Relaxed structures: Si0.15625Ge0.78125Sn0.0625/Ge on Si0.875Sn0.125(110)

Each layer is strained to the substrate's lattice, and an alloy is one quasirandom cell.

Bulk Si0.15625Ge0.78125Sn0.0625, strained in its (110) plane (25 Ge, 5 Si and 2 Sn atoms), relaxed in r2SCAN+rVV10:
32
Lattice="7.8758 0 0 0 11.138 0 0 0 8.0903" pbc="T T T"
Ge 3.936 0.021 1.005
Sn 1.949 4.201 1.021
Ge 5.917 4.204 0.994
Ge 4.016 5.675 1.019
Si 7.786 5.677 0.978
Ge 1.984 9.711 1.021
Ge 5.895 9.712 1.023
Ge 0.006 11.087 1.099
Ge 5.912 2.802 3.037
Ge 7.862 6.947 3.026
Ge 5.895 8.353 3.048
Ge 3.946 1.365 3.057
Ge 7.867 1.356 3.064
Ge 1.962 2.752 3.149
Ge 3.949 6.965 3.053
Ge 1.981 8.355 3.058
Si 1.977 4.197 5.042
Ge 3.916 5.573 5.041
Si 1.979 9.703 5.049
Ge 5.901 9.698 5.047
Ge 0.014 11.029 4.976
Ge 5.894 4.175 5.074
Ge 0.017 5.575 5.087
Ge 3.933 11.101 5.065
Ge 2.06 2.827 6.956
Ge 3.977 1.392 7.057
Sn 7.849 1.377 7.058
Si 5.826 2.875 7.08
Ge 3.943 6.975 7.055
Si 7.866 6.955 7.084
Ge 1.936 8.357 7.057
Ge 5.936 8.352 7.065

A superlattice of the two layers (114 Ge, 10 Si and 4 Sn atoms), relaxed in r2SCAN:
128
Lattice="7.8758 0 0 0 11.138 0 0 0 32.2742" pbc="T T T"
Ge 0.008 0.024 0.997
Ge 3.933 0.023 1.04
Sn 1.941 4.167 1.009
Ge 4.021 5.638 1.008
Ge 1.969 9.741 1.043
Ge 5.91 9.753 1.029
Ge 5.94 4.188 1.051
Si 7.793 5.657 1.052
Ge -0.001 1.365 3.029
Ge 3.946 6.966 3.028
Ge 5.903 8.36 3.04
Ge 3.944 1.372 3.083
Ge 5.914 2.797 3.077
Ge 7.869 6.951 3.065
Ge 1.976 8.367 3.069
Ge 1.966 2.763 3.17
Ge 0.015 11.027 4.944
Ge 3.917 5.59 5.038
Ge 5.899 9.695 5.049
Si 1.981 4.209 5.061
Ge 5.892 4.184 5.095
Ge 0.018 5.579 5.114
Si 1.981 9.704 5.06
Ge 3.933 11.102 5.079
Sn 7.848 1.379 7.035
Ge 2.06 2.835 6.976
Ge 3.977 1.397 7.066
Si 5.825 2.879 7.089
Ge 3.942 6.98 7.059
Si 7.867 6.958 7.099
Ge 1.934 8.36 7.063
Ge 5.938 8.354 7.073
Ge 3.935 0.026 9.098
Sn 1.945 4.199 9.145
Ge 5.918 4.206 9.089
Ge 4.015 5.676 9.113
Si 7.785 5.679 9.074
Ge 1.983 9.717 9.109
Ge 5.896 9.721 9.118
Ge 0.007 11.096 9.181
Ge 3.949 1.367 11.147
Ge 5.913 2.804 11.124
Ge 3.951 6.973 11.144
Ge 7.859 6.954 11.109
Ge 1.978 8.359 11.139
Ge 7.862 1.352 11.161
Ge 5.896 8.371 11.151
Ge 1.961 2.743 11.279
Ge 3.913 5.57 13.125
Si 1.977 9.711 13.12
Ge 0.016 11.042 13.092
Si 1.976 4.195 13.171
Ge 5.893 4.175 13.154
Ge 0.019 5.571 13.151
Ge 5.895 9.702 13.168
Ge 3.921 11.113 13.155
Ge 3.95 1.409 15.144
Si 5.816 2.858 15.142
Si 0.013 6.947 15.127
Ge 1.939 8.361 15.112
Sn 7.866 1.401 15.181
Ge 2.057 2.902 15.159
Ge 3.921 6.947 15.15
Ge 5.933 8.309 15.163
Ge 5.888 4.183 17.131
Ge 7.872 5.599 17.115
Ge 3.941 0.007 17.151
Ge 1.98 4.206 17.194
Ge 3.937 5.614 17.197
Ge 1.984 9.706 17.164
Ge 5.893 9.698 17.18
Ge 7.875 11.07 17.29
Ge 3.94 1.38 19.171
Ge 7.872 1.38 19.23
Ge 1.967 2.788 19.178
Ge 5.907 2.799 19.157
Ge 3.942 6.949 19.223
Ge 7.87 6.949 19.161
Ge 1.977 8.348 19.187
Ge 5.899 8.355 19.206
Ge 3.938 0.01 21.193
Ge 7.875 0.012 21.236
Ge 1.965 4.157 21.194
Ge 5.909 4.158 21.19
Ge 0 5.573 21.184
Ge 3.937 5.56 21.216
Ge 1.966 9.738 21.196
Ge 5.908 9.742 21.206
Ge 0 1.38 23.239
Ge 3.938 1.38 23.212
Ge 1.967 2.786 23.206
Ge 5.908 2.789 23.212
Ge 3.938 6.949 23.218
Ge -0.001 6.95 23.206
Ge 1.97 8.361 23.213
Ge 5.906 8.36 23.212
Ge 0 0.002 25.241
Ge 3.938 0.005 25.23
Ge 1.97 4.168 25.205
Ge 5.906 4.167 25.228
Ge 0.002 5.576 25.228
Ge 3.937 5.575 25.229
Ge 1.97 9.731 25.235
Ge 5.906 9.731 25.228
Ge 0.004 1.388 27.24
Ge 3.935 1.384 27.245
Ge 1.97 2.801 27.213
Ge 5.907 2.793 27.248
Ge 3.935 6.942 27.244
Ge 5.906 8.342 27.23
Ge 0.005 6.944 27.254
Ge 1.972 8.359 27.254
Ge 1.969 4.17 29.223
Ge 5.909 9.728 29.224
Ge 7.868 11.13 29.231
Ge 5.909 4.168 29.267
Ge 3.941 5.579 29.265
Ge 7.875 5.582 29.286
Ge 1.968 9.73 29.276
Ge 3.948 11.134 29.255
Ge 7.857 1.355 31.235
Ge 1.966 2.716 31.16
Ge 3.962 1.367 31.271
Ge 5.917 2.808 31.294
Ge 3.961 6.982 31.264
Ge 7.852 6.96 31.318
Ge 1.965 8.357 31.303
Ge 5.912 8.405 31.26
